Relaxed surfaces of MgS3Cs4 (P21)

Miller indices refer to the conventional cell with roughly a = 9.0 Å, b = 8.1 Å, c = 8.2 Å, beta = 114.7°. A slab's termination, or an adsorbate's site, needn't be the most stable one. Unless it was free, the lattice is the bulk crystal's, which may come from another functional.

A (10-3) slab (32 Cs, 8 Mg and 24 S atoms), relaxed in r2SCAN+rVV10 with the first 32 atoms held:
64
Lattice="7.878 0 0 0 24.9471 0 0 0 31.0261" pbc="T T F"
Mg 1.366 8.329 13.459
S 4.955 13.105 13.561
Cs 1.741 2.431 13.74
S 1.164 16.888 13.792
Cs 7.086 20.242 13.798
Cs 6.872 24.399 13.817
Cs 4.34 5.622 13.906
S 7.572 10.113 14.034
S 3.633 9.139 14.191
Cs 0.402 13.629 14.319
S 5.103 2.363 14.433
Cs 2.933 19.8 14.408
Cs 3.147 23.957 14.427
Cs 5.68 16.821 14.485
S 1.016 6.147 14.664
Mg 5.305 10.923 14.766
Mg 1.366 16.972 16.26
S 4.955 21.748 16.362
Cs 1.741 11.074 16.541
S 1.164 0.585 16.593
Cs 7.086 3.938 16.599
Cs 6.872 8.095 16.618
Cs 4.34 14.266 16.707
S 7.572 18.756 16.835
S 3.633 17.783 16.992
Cs 0.402 22.273 17.12
Cs 2.933 3.496 17.209
Cs 3.147 7.653 17.228
S 5.103 11.007 17.234
Cs 5.68 0.517 17.286
S 1.016 14.79 17.465
Mg 5.305 19.566 17.567
S 1.366 23.976 8.496
Cs 6.076 24.915 8.694
Cs 2.367 2.167 8.989
Cs 3.176 6.445 9.018
Cs 3.414 21.942 9.851
S 4.57 4.244 10.839
Mg 1.355 24.409 10.88
S 1.338 8.184 11.003
S 7.633 1.427 11.24
S 3.763 0.21 11.337
Cs 0.014 4.925 11.544
Cs 5.87 8.66 11.579
Cs 2.355 11.195 11.84
Cs 3.184 15.281 11.793
Mg 5.224 2.125 11.967
S 1.164 22.321 12.297
S 5.103 5.574 18.729
Mg 1.285 0.823 19.059
Cs 7.123 12.614 19.233
Cs 6.294 16.7 19.186
Cs 1.931 19.235 19.447
Cs 3.953 22.97 19.482
S 7.702 2.738 19.689
S 3.694 1.521 19.786
S 5.277 19.711 20.023
Mg 5.294 3.486 20.146
S 0.631 23.651 20.187
Cs 7.353 5.953 21.176
Cs 6.306 0.781 22.037
Cs 7.115 21.451 22.008
Cs 2.137 2.98 22.332
S 5.305 3.919 22.53
